Relaxed crystal structures

InSbSiSe5 (P3m1), relaxed in r2SCAN+rVV10:
{"group": "P3m1", "cell": {"a": 3.946, "c": 16.26}, "sites": [["In", "1a", 0, 0, 0], ["Sb", "1b", "1/3", "2/3", 0.3703], ["Si", "1b", "1/3", "2/3", 0.7529], ["Se", "1a", 0, 0, 0.2704], ["Se", "1b", "1/3", "2/3", 0.8916], ["Se", "1c", "2/3", "1/3", 0.0823], ["Se", "1c", "2/3", "1/3", 0.4706], ["Se", "1c", "2/3", "1/3", 0.7008]]}

InSbSiSe5 (P-1), relaxed in r2SCAN+rVV10:
{"group": "P-1", "cell": {"a": 11.554, "b": 5.91, "c": 7.486, "alpha": 92.03, "beta": 73.21, "gamma": 114.59}, "sites": [["In", "2i", 0.0182, 0.0373, 0.2561], ["Si", "2i", 0.2748, 0.2205, 0.8601], ["Sb", "2i", 0.355, 0.2486, 0.3785], ["Se", "2i", 0.1089, 0.8242, 0.9514], ["Se", "2i", 0.1198, 0.8233, 0.4459], ["Se", "2i", 0.2674, 0.4463, 0.1156], ["Se", "2i", 0.2282, 0.4333, 0.6532], ["Se", "2i", 0.459, 0.1887, 0.6833]]}

InSbSiSe5 (Pc), relaxed in r2SCAN+rVV10:
{"group": "Pc", "cell": {"a": 15.885, "b": 16.138, "c": 6.905, "beta": 98.76}, "sites": [["In", "2a", 0, 0.061, 0], ["In", "2a", 0.0009, 0.312, 0.9943], ["In", "2a", 0.0008, 0.4351, 0.5036], ["In", "2a", 0.9983, 0.1889, 0.5022], ["Sb", "2a", 0.2341, 0.0626, 0.7436], ["Sb", "2a", 0.2354, 0.1875, 0.2504], ["Sb", "2a", 0.2349, 0.3125, 0.7457], ["Sb", "2a", 0.236, 0.4378, 0.2479], ["Si", "2a", 0.5878, 0.3254, 0.1936], ["Si", "2a", 0.6177, 0.0196, 0.7078], ["Si", "2a", 0.6291, 0.4805, 0.5343], ["Si", "2a", 0.6592, 0.1744, 0.0483], ["Se", "2a", 0.1138, 0.0622, 0.3653], ["Se", "2a", 0.1139, 0.1889, 0.8649], ["Se", "2a", 0.1149, 0.3122, 0.3717], ["Se", "2a", 0.1156, 0.4347, 0.8639], ["Se", "2a", 0.3303, 0.0626, 0.1103], ["Se", "2a", 0.3322, 0.3131, 0.1185], ["Se", "2a", 0.3331, 0.4381, 0.6101], ["Se", "2a", 0.3346, 0.1854, 0.6101], ["Se", "2a", 0.5185, 0.4286, 0.0015], ["Se", "2a", 0.5231, 0.2023, 0.1037], ["Se", "2a", 0.5241, 0.0037, 0.424], ["Se", "2a", 0.5739, 0.3495, 0.5135], ["Se", "2a", 0.6719, 0.1507, 0.7278], ["Se", "2a", 0.7223, 0.4963, 0.8182], ["Se", "2a", 0.7234, 0.2976, 0.1384], ["Se", "2a", 0.7279, 0.0712, 0.2403], ["Se", "2a", 0.9119, 0.313, 0.6351], ["Se", "2a", 0.9158, 0.0633, 0.6374], ["Se", "2a", 0.9178, 0.1875, 0.1348], ["Se", "2a", 0.9204, 0.4374, 0.1376]]}

InSbSe3 (R3m), relaxed in r2SCAN+rVV10:
{"group": "R3m", "cell": {"a": 4.092, "c": 29.831}, "sites": [["Se", "3a", 0, 0, 0.881], ["In", "3a", "1/3", "2/3", 0.9204], ["Se", "3a", "1/3", "2/3", 0.0051], ["Sb", "3a", "2/3", "1/3", 0.0636], ["Se", "3a", 0, 0, 0.1146]]}

InSbSiSe5 (P-1), relaxed in r2SCAN+rVV10:
{"group": "P-1", "cell": {"a": 15.985, "b": 16.038, "c": 6.894, "alpha": 90.02, "beta": 98.2, "gamma": 89.84}, "sites": [["Si", "2i", 0.4639, 0.0753, 0.0739], ["Si", "2i", 0.4642, 0.4247, 0.5747], ["Si", "2i", 0.4949, 0.7702, 0.5855], ["Si", "2i", 0.4947, 0.7305, 0.0849], ["Se", "2i", 0.3952, 0.1794, 0.8849], ["Se", "2i", 0.3956, 0.3215, 0.3833], ["Se", "2i", 0.4007, 0.9518, 0.9816], ["Se", "2i", 0.4009, 0.5487, 0.4845], ["Se", "2i", 0.4021, 0.7548, 0.3034], ["Se", "2i", 0.402, 0.7466, 0.803], ["Se", "2i", 0.4501, 0.0985, 0.3949], ["Se", "2i", 0.4511, 0.4015, 0.8955], ["In", "2i", 0.1125, 0.1877, 0.1234], ["In", "2i", 0.1136, 0.438, 0.1215], ["In", "2i", 0.1113, 0.6867, 0.1203], ["In", "2i", 0.1121, 0.9375, 0.1243], ["Sb", "2i", 0.1218, 0.0618, 0.6306], ["Sb", "2i", 0.1207, 0.3113, 0.6323], ["Sb", "2i", 0.1201, 0.5622, 0.6335], ["Sb", "2i", 0.1195, 0.8128, 0.629], ["Se", "2i", 0.2068, 0.0623, 0.9956], ["Se", "2i", 0.2072, 0.3125, 0.9927], ["Se", "2i", 0.2089, 0.5628, 0.9928], ["Se", "2i", 0.2047, 0.812, 0.9917], ["Se", "2i", 0.2114, 0.1867, 0.4899], ["Se", "2i", 0.2103, 0.437, 0.4923], ["Se", "2i", 0.2085, 0.6869, 0.4883], ["Se", "2i", 0.213, 0.9357, 0.49], ["Se", "2i", 0.0041, 0.0622, 0.2323], ["Se", "2i", 0.004, 0.3128, 0.2312], ["Se", "2i", 0.0038, 0.5623, 0.2306], ["Se", "2i", 0.0022, 0.8133, 0.2306]]}

InSbSiSe5 (P21/c), relaxed in r2SCAN+rVV10:
{"group": "P2_1/n", "cell": {"a": 8.628, "b": 13.073, "c": 8.295, "beta": 84.74}, "sites": [["In", "4e", 0.1223, -0.0024, 0.1703], ["Sb", "4e", 0.3298, 0.23, 0.6317], ["Si", "4e", 0.2603, 0.257, 0.122], ["Se", "4e", 0.3324, 0.4344, 0.6399], ["Se", "4e", 0.447, 0.3783, 0.0819], ["Se", "4e", 0.0608, 0.3221, 0.2955], ["Se", "4e", 0.3572, 0.1108, 0.2198], ["Se", "4e", 0.138, 0.2194, 0.8956]]}

In2SiSe5 (P21/c), relaxed in r2SCAN+rVV10:
{"group": "P2_1/n", "cell": {"a": 9.831, "b": 12.544, "c": 7.495, "beta": 83.91}, "sites": [["In", "4e", -0.0859, -0.005, 0.2191], ["In", "4e", 0.4269, 0.2149, 0.4363], ["Si", "4e", 0.2965, 0.2594, -0.0201], ["Se", "4e", 0.3494, 0.4125, 0.4225], ["Se", "4e", 0.4911, 0.3537, -0.0878], ["Se", "4e", 0.1264, 0.3764, 0.0693], ["Se", "4e", 0.3534, 0.1227, 0.1538], ["Se", "4e", 0.2247, 0.1827, 0.7189]]}

InSbSiSe5 (P21/c), relaxed in r2SCAN+rVV10:
{"group": "P2_1/c", "cell": {"a": 15.962, "b": 16.036, "c": 6.902, "beta": 98.19}, "sites": [["Si", "4e", 0.4638, 0.0753, 0.0739], ["Si", "4e", 0.4951, 0.7698, 0.5857], ["Se", "4e", 0.3949, 0.1787, 0.8833], ["Se", "4e", 0.4008, 0.9512, 0.9833], ["Se", "4e", 0.4023, 0.7543, 0.3038], ["Se", "4e", 0.4503, 0.0985, 0.3944], ["In", "4e", 0.1138, 0.1881, 0.1269], ["In", "4e", 0.1121, 0.6866, 0.1223], ["Sb", "4e", 0.1207, 0.0631, 0.622], ["Sb", "4e", 0.1196, 0.5631, 0.6252], ["Se", "4e", 0.2106, 0.0636, 0.9978], ["Se", "4e", 0.2129, 0.5639, 0.9933], ["Se", "4e", 0.2075, 0.1882, 0.4899], ["Se", "4e", 0.2043, 0.6888, 0.487], ["Se", "4e", 0.0006, 0.0735, 0.251], ["Se", "4e", 0.0012, 0.3047, 0.2499]]}

InSbSiSe5 (P-1), relaxed in r2SCAN+rVV10:
{"group": "P-1", "cell": {"a": 16.846, "b": 16.001, "c": 6.891, "alpha": 89.99, "beta": 106.27, "gamma": 90.17}, "sites": [["Si", "2i", 0.4622, 0.0746, 0.0563], ["Si", "2i", 0.4619, 0.4252, 0.5559], ["Si", "2i", 0.501, 0.77, 0.592], ["Si", "2i", 0.501, 0.7295, 0.0922], ["Se", "2i", 0.3934, 0.1769, 0.8393], ["Se", "2i", 0.3931, 0.3227, 0.3381], ["Se", "2i", 0.4039, 0.9488, 0.945], ["Se", "2i", 0.4039, 0.5506, 0.4426], ["Se", "2i", 0.4103, 0.7551, 0.2785], ["Se", "2i", 0.4105, 0.7436, 0.7786], ["Se", "2i", 0.4455, 0.098, 0.3692], ["Se", "2i", 0.4448, 0.4019, 0.8684], ["In", "2i", 0.1107, 0.0626, 0.1616], ["In", "2i", 0.1123, 0.3129, 0.1643], ["In", "2i", 0.1096, 0.5626, 0.1606], ["In", "2i", 0.1079, 0.8128, 0.1566], ["Sb", "2i", 0.1201, 0.188, 0.6756], ["Sb", "2i", 0.1188, 0.4378, 0.6738], ["Sb", "2i", 0.116, 0.6878, 0.6683], ["Sb", "2i", 0.1174, 0.9383, 0.6715], ["Se", "2i", 0.2044, 0.1875, 1.0669], ["Se", "2i", 0.2037, 0.4391, 1.0649], ["Se", "2i", 0.2004, 0.6878, 1.0589], ["Se", "2i", 0.2023, 0.9374, 1.0635], ["Se", "2i", 0.2075, 0.0619, 0.563], ["Se", "2i", 0.2086, 0.3138, 0.5663], ["Se", "2i", 0.2065, 0.564, 0.5633], ["Se", "2i", 0.2042, 0.8134, 0.5566], ["Se", "2i", 0.0052, 0.1875, 0.2356], ["Se", "2i", 0.0046, 0.4376, 0.2342], ["Se", "2i", 0.0017, 0.6874, 0.2291], ["Se", "2i", 0.0028, 0.9374, 0.2317]]}

InSbSiSe5 (P21/c), relaxed in r2SCAN+rVV10:
{"group": "P2_1/c", "cell": {"a": 6.61, "b": 11.771, "c": 11.691, "beta": 94.08}, "sites": [["In", "4e", 0.1661, 0.1018, 0.0747], ["Sb", "4e", 0.3184, 0.7149, 0.64], ["Si", "4e", 0.1377, 0.1671, 0.3715], ["Se", "4e", 0.0376, 0.1766, 0.7696], ["Se", "4e", 0.1582, 0.5952, 0.0698], ["Se", "4e", 0.2333, 0.5853, 0.4511], ["Se", "4e", 0.3347, 0.0489, 0.2744], ["Se", "4e", 0.3543, 0.2134, 0.5263]]}
